Relaxed structures from a DFT study of Cu substituting for Al at the coincidence interface of NiAl(110) with O-terminated α-quartz SiO2(0001)

They can include metastable forms and reference structures, such as a clean host or a free molecule. Learned potentials proposed many of the starting structures, and made any amorphous part.

A periodic cell (Al91CuNi92O96Si40), relaxed in r2SCAN with the first 54 atoms held:
320
Lattice="8.5906 0 0 0 20.2483 0 -0.2055 -1.1179 22.9978" pbc="T T T"
Al 0.323 1.729 0.011
Al 5.979 9.548 0.025
Al 0.394 13.598 -0.001
Ni 4.376 11.595 0.145
Ni 4.623 15.631 0.084
Ni 7.573 15.771 0.084
Al 6.074 5.73 0.183
Ni 1.766 19.882 0.2
Ni 4.412 19.917 0.238
Ni 7.407 20.069 0.189
Ni 7.306 3.6 0.286
Ni 2.131 4.267 0.263
Ni 1.568 7.398 0.301
Ni 7.726 11.599 0.334
Ni 4.506 3.777 0.377
Ni 7.671 7.635 0.387
Ni 3.167 9.546 0.438
Ni 1.755 11.624 0.533
O 2.204 10.683 20.132
Si 1.721 12.199 20.113
Si 6.151 -0.818 20.418
Si 1.805 7.101 20.401
Si 5.924 9.851 20.381
Si 6.051 14.707 20.443
Si 1.688 17.089 20.406
Si 5.831 4.633 20.533
Si 1.35 2.234 20.606
O 5.475 0.411 21.19
O 1.165 8.38 21.202
O 6.087 8.532 21.294
O 2.344 15.921 21.348
O 1.01 3.581 21.419
O 5.422 11.062 21.354
O 6.557 13.489 21.383
O 5.229 15.69 21.448
O 6.41 18.176 21.432
O 2.326 6.003 21.451
Al 2.36 9.73 21.535
O 0.728 17.831 21.503
O 6.87 3.853 21.569
O 1.46 12.817 21.64
O 1.416 0.973 21.668
O 4.889 5.296 21.715
Al -0.101 4.444 22.546
Al 3.287 5 22.596
Al 5.874 12.322 22.563
Al 5.809 16.915 22.613
Al 5.644 0.659 22.918
Al 0.334 8.46 22.94
Al 3.006 16.685 22.894
Al 0.069 16.781 22.876
Al 2.833 0.674 22.972
Al 2.891 12.56 22.989
Ni 1.487 14.754 22.977
Ni 4.699 13.732 1.826
Ni 4.665 17.789 1.831
Ni 7.372 17.812 1.77
Ni 7.426 13.737 1.919
Al 3.177 15.745 1.944
Ni 1.738 17.767 1.897
Ni 7.423 1.649 2.01
Al 0.364 3.653 2.036
Al 0.329 15.733 1.968
Al 6.057 15.758 1.978
Al 0.27 19.822 2.047
Ni 1.721 1.555 2.069
Ni 4.569 1.606 2.082
Ni 4.498 5.673 2.066
Ni 7.556 5.651 2.067
Al 6.01 7.649 2.085
Al 3.2 7.735 2.055
Ni 7.482 9.663 2.058
Al 6.048 11.71 2.07
Ni 1.759 13.708 2.101
Al 3.127 19.812 2.125
Al 6.002 19.863 2.065
Al 6.002 3.658 2.205
Ni 1.77 5.701 2.183
Ni 4.723 9.708 2.19
Al 3.117 3.59 2.252
Al 0.373 7.698 2.266
Ni 1.692 9.721 2.311
Al 0.285 11.718 2.32
Al 3.269 11.689 2.252
Al 0.258 17.768 3.903
Al 3.196 17.771 3.933
Ni 1.753 15.75 3.958
Ni 7.454 15.745 4
Ni 4.626 15.77 3.993
Al 6.043 17.788 3.961
Al 0.284 1.59 4.098
Al 3.142 1.571 4.144
Al 6.038 1.593 4.118
Ni 7.497 3.616 4.116
Al 0.321 5.641 4.143
Al 6.035 5.632 4.109
Ni 7.444 7.646 4.105
Ni 4.611 7.65 4.081
Al 0.299 13.748 4.114
Al 6.034 13.746 4.052
Al 3.221 13.751 4.082
Ni 1.691 19.806 4.081
Ni 4.601 19.805 4.077
Ni 7.458 19.814 4.069
Ni 1.687 3.608 4.181
Ni 4.592 3.605 4.173
Al 3.167 5.64 4.168
Ni 1.802 7.68 4.168
Al 0.291 9.7 4.217
Al 3.215 9.695 4.2
Al 6.069 9.687 4.161
Ni 1.779 11.72 4.243
Ni 4.664 11.714 4.219
Ni 7.426 11.742 4.224
Ni 1.68 17.784 5.815
Al 0.357 15.741 6.04
Ni 4.628 17.794 5.974
Ni 7.492 17.762 5.995
Ni 4.597 1.597 6.148
Ni 7.492 5.643 6.138
Al 6.035 7.647 6.13
Al 3.134 15.797 6.052
Al 6.041 15.758 6.062
Al 0.304 19.812 6.118
Al 3.128 19.774 6.112
Al 6.038 19.812 6.094
Ni 1.696 1.577 6.187
Ni 7.489 1.578 6.188
Al 0.306 3.619 6.217
Al 3.127 3.61 6.171
Al 6.071 3.594 6.182
Ni 4.617 5.601 6.156
Ni 1.715 5.661 6.183
Al 0.314 7.678 6.157
Al 3.202 7.662 6.155
Ni 1.75 9.714 6.22
Ni 4.64 9.684 6.219
Ni 7.465 9.693 6.176
Al 0.302 11.726 6.247
Al 3.212 11.715 6.222
Al 6.053 11.745 6.245
Ni 1.783 13.723 6.155
Ni 4.605 13.757 6.152
Ni 7.471 13.752 6.182
Al 0.437 17.774 7.93
Cu 3.039 17.798 7.85
Ni 4.472 15.79 8.034
Ni 7.622 15.781 8.039
Al 6.019 17.766 7.982
Al 3.155 1.586 8.114
Ni 4.55 3.599 8.143
Al 3.164 5.638 8.144
Al 6.091 5.622 8.11
Ni 1.791 7.685 8.131
Ni 7.445 7.675 8.121
Ni 4.541 19.79 8.067
Ni 7.494 19.779 8.132
Al 6.046 1.51 8.164
Al 0.294 1.572 8.249
Al 0.284 5.686 8.229
Ni 4.612 7.654 8.155
Al 0.289 9.697 8.198
Al 3.196 9.679 8.195
Al 6.078 9.699 8.17
Al 0.377 13.736 8.168
Al 3.226 13.713 8.204
Al 5.965 13.851 8.232
Ni 1.742 -0.394 8.278
Ni 1.725 3.63 8.303
Ni 7.552 3.599 8.275
Ni 1.8 11.722 8.269
Ni 4.641 11.702 8.273
Ni 1.803 15.684 8.302
Ni 7.397 11.787 8.357
Ni 4.463 17.759 9.721
Ni 6.065 15.88 9.815
Ni 7.534 17.831 9.764
Ni 7.486 13.83 9.949
Ni 1.733 17.804 9.946
Ni 4.567 1.59 10.004
Ni 1.779 5.656 10.027
Ni 4.671 5.701 9.964
Ni 4.686 9.643 10.024
Ni 1.842 1.603 10.069
Al 5.971 3.605 10.076
Ni 7.4 5.592 10.145
Ni 0.323 7.632 10.058
Ni 7.454 9.608 10.092
Ni 1.717 9.704 10.051
Ni 1.811 13.639 10.119
Ni 7.377 1.644 10.165
Al 6.094 7.662 10.221
Ni 5.917 19.7 10.151
Al 0.152 -0.376 10.331
Al 0.305 11.755 10.326
Al 0.278 15.866 10.303
Al 3.144 7.676 10.416
Al 3.258 11.606 10.355
Al 3.299 15.798 10.363
Al 3.305 -0.483 10.451
Al 3.251 3.673 10.499
Al 0.4 3.592 10.614
Al 6.044 11.732 10.571
O 4.574 12.34 11.633
Al 5.979 17.537 11.601
O 7.636 11.313 11.702
O 3.151 14.525 11.656
O 0.182 15.328 12.001
Al 5.529 0.882 12.08
Al 0.94 8.039 12.204
Al 1.365 18.35 12.159
O 0.328 -0.434 12.296
O 3.642 4.142 12.269
O 0.647 4.187 12.317
Al 5.267 5.396 12.287
O 7.074 5.593 12.302
O 2.768 7.957 12.292
O 2.912 19.202 12.525
O 7.125 1.429 12.588
Si 3.945 13.501 12.655
O 4.618 17.171 12.67
O 7.233 17.389 12.817
O 0.472 9.436 13.095
O 4.484 1.727 13.178
Si 8.352 5.19 13.184
O 4.988 6.85 13.163
Si 8.152 10.736 13.181
Si 8.19 16.189 13.203
Si 8.284 0.649 13.359
Si 4.023 18.424 13.425
Si 4.019 3.182 13.527
Si 3.826 7.835 13.542
O 5.122 14.278 13.476
O 0.629 6.611 13.693
O 2.961 12.709 13.707
O 0.976 17.232 13.663
O 5.23 19.514 13.726
O 0.403 11.968 13.83
O 0.791 1.687 13.923
O 5.295 4.195 13.957
O 4.419 9.275 13.991
O 6.811 10.403 13.994
O 7.543 15.21 14.326
O 7.644 -0.163 14.628
O 7.799 4.596 14.605
O 2.922 3.089 14.704
Si 1.762 12.18 14.692
O 2.986 7.193 14.769
Si 6.08 14.602 14.758
O 3.287 17.92 14.782
Si 5.709 9.662 14.889
Si 6.154 -0.586 15.086
Si 1.807 17.382 15.118
Si 1.724 2.098 15.172
Si 6.323 4.407 15.234
Si 1.456 6.943 15.16
O 2.035 10.77 15.464
O 6.255 13.203 15.541
O 6.292 8.321 15.597
O 1.715 15.91 15.685
O 2.216 0.698 15.813
O 0.94 8.312 15.846
O 1.518 13.3 15.831
O 5.436 15.694 15.773
O 6.137 18.257 15.842
O 5.471 0.56 15.982
O 5.85 5.712 16.04
O 5.286 10.732 16.011
O 6.227 3.088 16.127
O 1.406 5.654 16.111
O 1.145 18.487 16.072
O 0.969 2.977 16.306
Si 1.543 9.668 16.559
Si 5.732 12.143 16.649
Si 6.06 7.175 16.709
Si 1.572 14.654 16.689
Si 5.755 16.962 16.734
Si 1.704 -0.435 16.845
Si 5.676 1.819 16.963
Si 1.236 4.367 17.089
O 2.828 9.263 17.443
O 4.398 12.667 17.38
O 0.359 10.263 17.488
O 0.199 14.781 17.534
O 4.255 2.201 17.632
O 7.391 7.075 17.631
O 4.761 7.501 17.599
O 2.876 14.744 17.633
O 4.408 17.221 17.6
O 2.977 -0.814 17.746
O 0.458 0.12 17.684
O 6.927 11.945 17.696
O 7.056 16.728 17.668
O -0.118 4.641 17.943
O 2.575 4.217 18.019
O 6.757 1.434 18.075
Si 3.863 8.547 18.447
Si 3.842 13.739 18.442
Si 8.051 11.141 18.515
Si 8.143 15.895 18.522
Si 3.871 18.392 18.593
Si 3.602 3.172 18.745
Si 7.953 5.989 18.686
Si 8.041 0.758 18.76
O 0.805 16.75 19.087
O 4.817 9.606 19.201
O 0.371 12.283 19.235
O 5.107 14.42 19.16
O 5.207 19.07 19.155
O 0.653 6.563 19.431
O 0.187 1.956 19.541
O 4.847 3.886 19.505
O 3.05 7.689 19.558
O 7.33 10.214 19.627
O 2.927 13.097 19.58
O 6.742 5.649 19.696
O 7.592 -0.401 19.782
O 2.769 2.323 19.835
O 7.416 15.315 19.83
O 2.961 17.907 19.83

A periodic cell (Al91CuNi92O96Si40), relaxed in r2SCAN with the first 54 atoms held:
320
Lattice="8.5906 0 0 0 20.2483 0 -0.2055 -1.1179 22.9978" pbc="T T T"
Al 0.323 1.729 0.011
Al 5.979 9.548 0.025
Al 0.394 13.598 -0.001
Ni 4.376 11.595 0.145
Ni 4.623 15.631 0.084
Ni 7.573 15.771 0.084
Al 6.074 5.73 0.183
Ni 1.766 19.882 0.2
Ni 4.412 19.917 0.238
Ni 7.407 20.069 0.189
Ni 7.306 3.6 0.286
Ni 2.131 4.267 0.263
Ni 1.568 7.398 0.301
Ni 7.726 11.599 0.334
Ni 4.506 3.777 0.377
Ni 7.671 7.635 0.387
Ni 3.167 9.546 0.438
Ni 1.755 11.624 0.533
O 2.204 10.683 20.132
Si 1.721 12.199 20.113
Si 6.151 -0.818 20.418
Si 1.805 7.101 20.401
Si 5.924 9.851 20.381
Si 6.051 14.707 20.443
Si 1.688 17.089 20.406
Si 5.831 4.633 20.533
Si 1.35 2.234 20.606
O 5.475 0.411 21.19
O 1.165 8.38 21.202
O 6.087 8.532 21.294
O 2.344 15.921 21.348
O 1.01 3.581 21.419
O 5.422 11.062 21.354
O 6.557 13.489 21.383
O 5.229 15.69 21.448
O 6.41 18.176 21.432
O 2.326 6.003 21.451
Al 2.36 9.73 21.535
O 0.728 17.831 21.503
O 6.87 3.853 21.569
O 1.46 12.817 21.64
O 1.416 0.973 21.668
O 4.889 5.296 21.715
Al -0.101 4.444 22.546
Al 3.287 5 22.596
Al 5.874 12.322 22.563
Al 5.809 16.915 22.613
Al 5.644 0.659 22.918
Al 0.334 8.46 22.94
Al 3.006 16.685 22.894
Al 0.069 16.781 22.876
Al 2.833 0.674 22.972
Al 2.891 12.56 22.989
Ni 1.487 14.754 22.977
Ni 4.699 13.732 1.823
Ni 4.661 17.788 1.836
Ni 7.375 17.812 1.77
Ni 7.426 13.738 1.918
Al 3.174 15.744 1.942
Ni 1.737 17.769 1.904
Ni 7.422 1.65 2.009
Al 0.363 3.655 2.034
Al 0.328 15.735 1.968
Al 6.058 15.759 1.977
Al 0.269 19.822 2.047
Ni 1.722 1.56 2.066
Ni 4.569 1.607 2.078
Ni 4.495 5.674 2.064
Ni 7.556 5.652 2.063
Al 6.009 7.648 2.088
Al 3.201 7.736 2.058
Ni 7.48 9.662 2.06
Al 6.047 11.709 2.068
Ni 1.757 13.705 2.098
Al 3.125 19.814 2.124
Al 6.003 19.862 2.062
Al 6.001 3.661 2.205
Ni 1.773 5.702 2.182
Ni 4.723 9.707 2.192
Al 3.122 3.592 2.254
Al 0.371 7.698 2.267
Ni 1.691 9.72 2.312
Al 0.283 11.716 2.319
Al 3.27 11.686 2.25
Al 0.269 17.768 3.918
Al 3.187 17.772 3.942
Al 6.033 13.745 4.046
Ni 1.752 15.746 3.955
Ni 7.457 15.749 4.001
Ni 4.622 15.77 3.981
Al 6.038 17.788 3.963
Al 0.279 1.591 4.095
Al 3.143 1.58 4.139
Al 6.038 1.598 4.116
Ni 7.488 3.619 4.119
Al 0.329 5.641 4.131
Al 6.031 5.634 4.109
Ni 4.612 7.649 4.096
Ni 7.441 7.644 4.112
Al 0.296 13.746 4.111
Al 3.221 13.743 4.078
Ni 1.686 19.808 4.078
Ni 4.602 19.808 4.067
Ni 7.457 19.81 4.067
Ni 1.683 3.604 4.171
Ni 4.602 3.611 4.186
Al 3.168 5.64 4.17
Ni 1.803 7.682 4.166
Al 0.289 9.697 4.219
Al 3.215 9.693 4.201
Al 6.068 9.679 4.165
Ni 1.776 11.713 4.239
Ni 4.667 11.707 4.217
Ni 7.421 11.738 4.22
Ni 1.721 17.794 5.885
Al 0.357 15.745 6.042
Al 3.14 15.756 6.033
Al 6.034 15.758 6.047
Ni 4.572 17.797 6
Ni 7.491 17.758 5.98
Ni 4.616 1.619 6.144
Ni 7.535 5.653 6.079
Ni 1.771 13.712 6.146
Al 0.291 19.811 6.113
Al 3.138 19.826 6.081
Al 6.035 19.811 6.081
Ni 1.68 1.581 6.183
Ni 7.475 1.591 6.185
Al 0.304 3.621 6.209
Al 3.116 3.608 6.165
Al 6.077 3.644 6.222
Ni 4.582 5.606 6.156
Ni 1.716 5.664 6.183
Al 6.032 7.61 6.16
Al 0.318 7.683 6.155
Al 3.196 7.664 6.162
Ni 1.751 9.714 6.222
Ni 4.644 9.672 6.218
Ni 7.456 9.678 6.181
Al 0.296 11.716 6.243
Al 3.212 11.711 6.218
Al 6.053 11.735 6.244
Ni 4.613 13.745 6.151
Ni 7.465 13.745 6.174
Ni 4.487 15.792 8.03
Ni 7.592 15.761 8.026
Al 0.357 17.775 7.955
Al 3.082 17.799 7.957
Al 6.034 17.761 7.962
Al 3.151 1.583 8.106
Ni 4.516 3.59 8.14
Al 3.167 5.638 8.145
Cu 6.122 5.602 8.058
Ni 1.778 7.674 8.139
Ni 7.448 7.696 8.119
Ni 4.55 19.786 8.055
Ni 7.47 19.793 8.132
Al 6.04 1.528 8.159
Al 0.286 1.579 8.246
Al 0.234 5.686 8.207
Ni 4.606 7.653 8.17
Al 0.287 9.69 8.203
Al 3.197 9.665 8.194
Al 6.072 9.701 8.176
Al 0.37 13.728 8.156
Al 3.217 13.723 8.196
Al 5.963 13.831 8.238
Ni 1.721 19.84 8.225
Ni 1.719 3.632 8.296
Ni 7.575 3.584 8.277
Ni 1.803 11.717 8.262
Ni 4.632 11.699 8.267
Ni 7.4 11.777 8.348
Ni 1.782 15.708 8.286
Ni 6.077 15.84 9.845
Ni 4.553 17.758 9.761
Ni 7.471 17.832 9.793
Ni 4.696 5.713 9.935
Ni 7.497 13.812 9.946
Ni 4.563 1.594 9.999
Al 5.973 3.633 10.026
Ni 1.741 5.649 10.006
Ni 4.679 9.639 10.029
Ni 1.681 17.815 9.954
Ni 1.842 1.587 10.062
Ni 0.309 7.632 10.061
Ni 7.449 9.613 10.104
Ni 1.723 9.7 10.053
Ni 1.8 13.652 10.108
Ni 7.364 1.652 10.15
Ni 7.419 5.59 10.161
Al 6.114 7.652 10.196
Ni 5.922 19.734 10.172
Al 0.123 -0.384 10.344
Al 0.31 11.756 10.322
Al 0.245 15.868 10.314
Al 3.302 -0.499 10.43
Al 3.14 7.654 10.408
Al 3.256 11.611 10.35
Al 3.293 15.818 10.35
Al 3.252 3.691 10.481
Al 0.399 3.581 10.619
Al 6.04 11.742 10.559
O 4.57 12.348 11.624
O 3.156 14.541 11.647
O 7.639 11.283 11.687
Al 6.005 17.514 11.66
O 0.193 15.343 12.018
Al 5.54 0.889 12.089
Al 0.937 8.02 12.206
Al 1.364 18.367 12.177
O 0.315 -0.425 12.31
O 3.647 4.149 12.253
O 0.651 4.172 12.324
Al 5.263 5.394 12.259
O 7.076 5.577 12.289
O 2.767 7.94 12.28
O 2.911 19.208 12.544
O 7.112 1.45 12.643
Si 3.946 13.514 12.646
O 4.611 17.173 12.687
O 7.231 17.38 12.894
O 4.994 6.844 13.146
O 0.481 9.424 13.093
O 4.453 1.725 13.152
Si 8.351 5.18 13.18
Si 8.157 10.721 13.173
Si 8.209 16.183 13.235
Si 8.279 0.656 13.382
Si 4.023 18.432 13.438
Si 4.014 3.185 13.514
Si 3.829 7.824 13.53
O 5.131 14.28 13.47
O 0.628 6.604 13.688
O 2.959 12.72 13.697
O 0.992 17.236 13.678
O 5.239 19.517 13.729
O 0.406 11.959 13.814
O 0.798 1.687 13.932
O 5.296 4.186 13.947
O 4.421 9.266 13.979
O 6.816 10.393 13.988
O 7.563 15.184 14.344
O 7.794 4.598 14.603
O 7.653 -0.166 14.651
O 2.924 3.098 14.699
Si 1.762 12.183 14.68
O 2.99 7.182 14.757
Si 6.086 14.597 14.759
O 3.298 17.932 14.804
Si 5.709 9.655 14.88
Si 6.158 -0.584 15.095
Si 1.818 17.39 15.133
Si 1.733 2.102 15.177
Si 6.317 4.405 15.226
Si 1.46 6.94 15.155
O 2.037 10.776 15.459
O 6.241 13.197 15.543
O 6.29 8.315 15.591
O 1.721 15.917 15.698
O 2.228 0.705 15.82
O 0.949 8.313 15.837
O 1.51 13.305 15.816
O 5.441 15.697 15.765
O 6.132 18.263 15.857
O 5.466 0.567 15.979
O 5.84 5.71 16.031
O 5.283 10.725 16.001
O 6.226 3.092 16.128
O 1.405 5.656 16.112
O 1.149 18.493 16.084
O 0.977 2.98 16.309
Si 1.549 9.67 16.552
Si 5.729 12.131 16.648
Si 6.058 7.169 16.704
Si 1.574 14.65 16.688
Si 5.755 16.959 16.736
Si 1.713 -0.428 16.852
Si 5.676 1.822 16.962
Si 1.239 4.37 17.092
O 2.835 9.265 17.436
O 4.399 12.646 17.393
O 0.366 10.257 17.488
O 0.205 14.775 17.539
O 4.255 2.203 17.633
O 7.391 7.069 17.624
O 4.762 7.498 17.599
O 2.883 14.73 17.624
O 4.409 17.212 17.606
O 2.987 -0.812 17.749
O 0.469 0.128 17.693
O 6.932 11.932 17.685
O 7.058 16.72 17.665
O -0.114 4.64 17.946
O 2.578 4.223 18.022
O 6.758 1.431 18.071
Si 3.864 8.547 18.445
Si 3.845 13.73 18.443
Si 8.055 11.135 18.512
Si 8.146 15.89 18.522
Si 3.873 18.388 18.595
Si 3.602 3.174 18.745
Si 7.952 5.988 18.685
Si 8.042 0.76 18.762
O 0.806 16.749 19.088
O 4.817 9.605 19.201
O 0.372 12.28 19.232
O 5.109 14.416 19.159
O 5.21 19.065 19.155
O 0.651 6.566 19.432
O 0.181 1.961 19.546
O 4.847 3.884 19.507
O 3.047 7.691 19.555
O 7.33 10.212 19.626
O 2.927 13.1 19.585
O 6.741 5.649 19.695
O 7.592 -0.4 19.782
O 2.767 2.322 19.832
O 7.417 15.315 19.831
O 2.961 17.907 19.832

A periodic cell (Al91CuNi92O96Si40), relaxed in r2SCAN with the first 54 atoms held:
320
Lattice="8.5906 0 0 0 20.2483 0 -0.2055 -1.1179 22.9978" pbc="T T T"
Al 0.323 1.729 0.011
Al 5.979 9.548 0.025
Al 0.394 13.598 -0.001
Ni 4.376 11.595 0.145
Ni 4.623 15.631 0.084
Ni 7.573 15.771 0.084
Al 6.074 5.73 0.183
Ni 1.766 19.882 0.2
Ni 4.412 19.917 0.238
Ni 7.407 20.069 0.189
Ni 7.306 3.6 0.286
Ni 2.131 4.267 0.263
Ni 1.568 7.398 0.301
Ni 7.726 11.599 0.334
Ni 4.506 3.777 0.377
Ni 7.671 7.635 0.387
Ni 3.167 9.546 0.438
Ni 1.755 11.624 0.533
O 2.204 10.683 20.132
Si 1.721 12.199 20.113
Si 6.151 -0.818 20.418
Si 1.805 7.101 20.401
Si 5.924 9.851 20.381
Si 6.051 14.707 20.443
Si 1.688 17.089 20.406
Si 5.831 4.633 20.533
Si 1.35 2.234 20.606
O 5.475 0.411 21.19
O 1.165 8.38 21.202
O 6.087 8.532 21.294
O 2.344 15.921 21.348
O 1.01 3.581 21.419
O 5.422 11.062 21.354
O 6.557 13.489 21.383
O 5.229 15.69 21.448
O 6.41 18.176 21.432
O 2.326 6.003 21.451
Al 2.36 9.73 21.535
O 0.728 17.831 21.503
O 6.87 3.853 21.569
O 1.46 12.817 21.64
O 1.416 0.973 21.668
O 4.889 5.296 21.715
Al -0.101 4.444 22.546
Al 3.287 5 22.596
Al 5.874 12.322 22.563
Al 5.809 16.915 22.613
Al 5.644 0.659 22.918
Al 0.334 8.46 22.94
Al 3.006 16.685 22.894
Al 0.069 16.781 22.876
Al 2.833 0.674 22.972
Al 2.891 12.56 22.989
Ni 1.487 14.754 22.977
Ni 4.702 13.733 1.814
Ni 4.661 17.79 1.838
Ni 7.374 17.814 1.769
Ni 7.43 13.737 1.924
Al 3.175 15.746 1.94
Ni 1.738 17.771 1.903
Ni 7.423 1.651 2.01
Al 0.363 3.656 2.035
Al 0.329 15.738 1.966
Al 6.059 15.761 1.974
Al 0.269 19.823 2.048
Ni 1.721 1.561 2.066
Ni 4.567 1.61 2.077
Ni 4.497 5.673 2.066
Ni 7.558 5.654 2.066
Al 3.2 7.737 2.057
Al 6.009 7.651 2.086
Ni 7.481 9.665 2.061
Al 6.046 11.711 2.07
Ni 1.754 13.708 2.095
Al 3.125 19.815 2.126
Al 6.003 19.864 2.063
Al 6.002 3.662 2.204
Ni 1.768 5.703 2.182
Ni 4.721 9.712 2.195
Al 3.117 3.594 2.253
Al 0.374 7.703 2.268
Ni 1.695 9.725 2.318
Al 0.288 11.718 2.324
Al 3.269 11.691 2.251
Al 0.271 17.771 3.919
Al 3.185 17.771 3.943
Al 6.036 13.749 4.039
Ni 1.749 15.75 3.954
Ni 4.623 15.774 3.978
Ni 7.461 15.756 3.991
Al 6.04 17.791 3.962
Al 0.281 1.594 4.096
Al 3.141 1.582 4.141
Al 6.036 1.596 4.114
Ni 7.495 3.622 4.114
Al 0.319 5.647 4.144
Al 6.035 5.639 4.108
Ni 4.61 7.655 4.084
Ni 7.443 7.651 4.109
Al 0.297 13.749 4.117
Al 3.221 13.751 4.065
Ni 1.687 19.809 4.08
Ni 4.6 19.803 4.07
Ni 7.459 19.814 4.069
Ni 1.683 3.614 4.18
Ni 4.593 3.613 4.172
Al 3.165 5.645 4.167
Ni 1.801 7.687 4.171
Al 0.292 9.705 4.223
Al 3.215 9.701 4.209
Al 6.066 9.691 4.166
Ni 4.657 11.715 4.227
Ni 7.421 11.744 4.221
Ni 1.79 11.726 4.258
Ni 1.721 17.789 5.893
Al 0.349 15.746 6.038
Al 3.139 15.745 6.033
Al 6.042 15.765 6.037
Ni 4.573 17.799 5.999
Ni 7.49 17.762 5.98
Ni 4.609 1.611 6.147
Ni 7.491 5.651 6.139
Al 6.032 7.652 6.135
Ni 1.763 13.725 6.126
Ni 4.635 13.767 6.094
Al 0.294 19.808 6.117
Al 3.137 19.826 6.083
Al 6.034 19.81 6.085
Ni 1.679 1.585 6.188
Ni 7.482 1.581 6.185
Al 0.301 3.626 6.216
Al 3.123 3.612 6.171
Al 6.072 3.603 6.18
Ni 4.614 5.605 6.155
Ni 1.714 5.666 6.18
Al 0.315 7.685 6.159
Al 3.2 7.665 6.158
Ni 1.76 9.728 6.23
Ni 4.631 9.689 6.227
Ni 7.463 9.696 6.183
Al 0.298 11.724 6.243
Al 6.048 11.741 6.245
Ni 7.457 13.744 6.187
Al 3.22 11.755 6.266
Ni 7.573 15.742 8.023
Ni 4.5 15.824 7.987
Al 0.351 17.759 7.955
Al 3.082 17.803 7.953
Al 6.033 17.761 7.969
Al 3.151 1.577 8.111
Ni 4.545 3.595 8.144
Al 3.159 5.634 8.146
Al 6.089 5.621 8.111
Ni 1.789 7.682 8.132
Ni 7.447 7.675 8.127
Al 0.401 13.731 8.138
Ni 4.549 19.785 8.062
Ni 7.471 19.783 8.14
Al 6.044 1.524 8.163
Al 0.282 1.575 8.249
Al 0.285 5.684 8.229
Ni 4.609 7.647 8.159
Al 0.293 9.698 8.205
Al 3.191 9.672 8.205
Al 6.077 9.689 8.178
Cu 3.273 13.705 8.189
Al 5.871 13.816 8.247
Ni 1.793 15.713 8.249
Ni 1.719 19.832 8.224
Ni 1.723 3.621 8.305
Ni 7.548 3.603 8.276
Ni 4.658 11.65 8.281
Ni 1.784 11.714 8.272
Ni 7.4 11.776 8.336
Ni 6.063 15.823 9.839
Ni 4.538 17.734 9.765
Ni 7.479 17.804 9.797
Ni 7.483 13.805 9.897
Ni 1.681 17.789 9.944
Ni 4.561 1.57 10.004
Ni 1.775 5.644 10.03
Ni 4.668 5.691 9.965
Ni 4.682 9.636 10.034
Ni 1.838 1.575 10.062
Al 5.969 3.595 10.078
Ni 7.399 5.591 10.146
Ni 0.329 7.63 10.06
Ni 7.454 9.597 10.101
Ni 1.718 9.714 10.063
Ni 1.773 13.625 10.079
Ni 7.374 1.632 10.16
Al 6.089 7.656 10.225
Ni 5.919 19.707 10.172
Al 0.134 -0.405 10.336
Al 3.269 11.648 10.313
Al 0.295 11.76 10.327
Al 3.331 15.72 10.277
Al 0.258 15.829 10.31
Al 3.136 7.669 10.416
Al 3.3 19.729 10.444
Al 3.249 3.66 10.495
Al 0.394 3.578 10.61
Al 6.048 11.734 10.566
O 4.575 12.335 11.621
O 3.168 14.519 11.633
O 7.63 11.302 11.698
Al 5.995 17.486 11.659
O 0.21 15.335 12.022
Al 5.532 0.869 12.097
Al 0.938 8.03 12.209
Al 1.366 18.349 12.171
O 0.327 -0.437 12.309
O 3.635 4.136 12.266
O 0.647 4.181 12.311
Al 5.268 5.389 12.286
O 7.076 5.591 12.301
O 2.766 7.957 12.292
O 2.92 19.193 12.524
O 7.119 1.43 12.615
Si 3.952 13.502 12.643
O 4.62 17.159 12.709
O 7.24 17.372 12.876
O 0.469 9.431 13.093
O 4.467 1.722 13.17
Si 8.354 5.184 13.18
O 4.987 6.845 13.157
Si 8.152 10.732 13.179
Si 8.214 16.176 13.231
Si 8.285 0.648 13.371
Si 4.027 18.427 13.436
Si 4.014 3.178 13.525
Si 3.827 7.831 13.54
O 5.136 14.269 13.468
O 0.631 6.606 13.692
O 2.964 12.713 13.697
O 0.993 17.234 13.679
O 5.239 19.519 13.723
O 0.407 11.965 13.819
O 0.796 1.688 13.926
O 5.296 4.189 13.95
O 4.422 9.27 13.989
O 6.812 10.404 13.998
O 7.563 15.183 14.342
O 7.652 -0.165 14.644
O 7.799 4.591 14.601
O 2.925 3.09 14.709
Si 1.766 12.182 14.682
O 2.989 7.187 14.767
Si 6.087 14.593 14.757
O 3.291 17.949 14.804
Si 5.71 9.658 14.889
Si 6.159 -0.585 15.091
Si 1.817 17.391 15.134
Si 1.727 2.097 15.177
Si 6.323 4.404 15.229
Si 1.458 6.941 15.16
O 2.037 10.774 15.46
O 6.245 13.195 15.545
O 6.295 8.316 15.592
O 1.73 15.915 15.693
O 2.218 0.698 15.816
O 0.944 8.313 15.842
O 1.52 13.305 15.82
O 5.441 15.693 15.764
O 6.133 18.258 15.845
O 5.469 0.561 15.981
O 5.849 5.709 16.033
O 5.285 10.723 16.015
O 6.226 3.088 16.126
O 1.403 5.654 16.113
O 1.143 18.485 16.091
O 0.971 2.977 16.309
Si 1.546 9.67 16.555
Si 6.061 7.171 16.706
Si 5.729 12.134 16.652
Si 1.577 14.652 16.687
Si 5.755 16.958 16.731
Si 1.708 -0.432 16.853
Si 5.676 1.819 16.962
Si 1.236 4.367 17.091
O 2.832 9.264 17.439
O 4.396 12.653 17.39
O 0.363 10.261 17.487
O 0.205 14.78 17.533
O 4.254 2.202 17.632
O 7.392 7.071 17.628
O 4.763 7.499 17.596
O 2.881 14.736 17.631
O 4.409 17.216 17.6
O 2.983 -0.812 17.75
O 0.465 0.127 17.693
O 6.929 11.939 17.695
O 7.057 16.722 17.664
O -0.117 4.639 17.946
O 2.576 4.22 18.021
O 6.756 1.433 18.074
Si 3.864 8.546 18.444
Si 3.844 13.733 18.445
Si 8.053 11.138 18.514
Si 8.145 15.892 18.52
Si 3.873 18.389 18.593
Si 3.601 3.173 18.745
Si 7.952 5.988 18.686
Si 8.041 0.761 18.763
O 0.804 16.75 19.088
O 4.817 9.604 19.201
O 0.372 12.281 19.233
O 5.108 14.417 19.16
O 5.21 19.066 19.155
O 0.652 6.563 19.433
O 0.182 1.961 19.545
O 4.847 3.885 19.506
O 3.048 7.689 19.555
O 7.331 10.212 19.627
O 2.928 13.099 19.586
O 6.741 5.65 19.696
O 7.592 -0.399 19.783
O 2.768 2.322 19.833
O 7.416 15.314 19.828
O 2.963 17.904 19.83
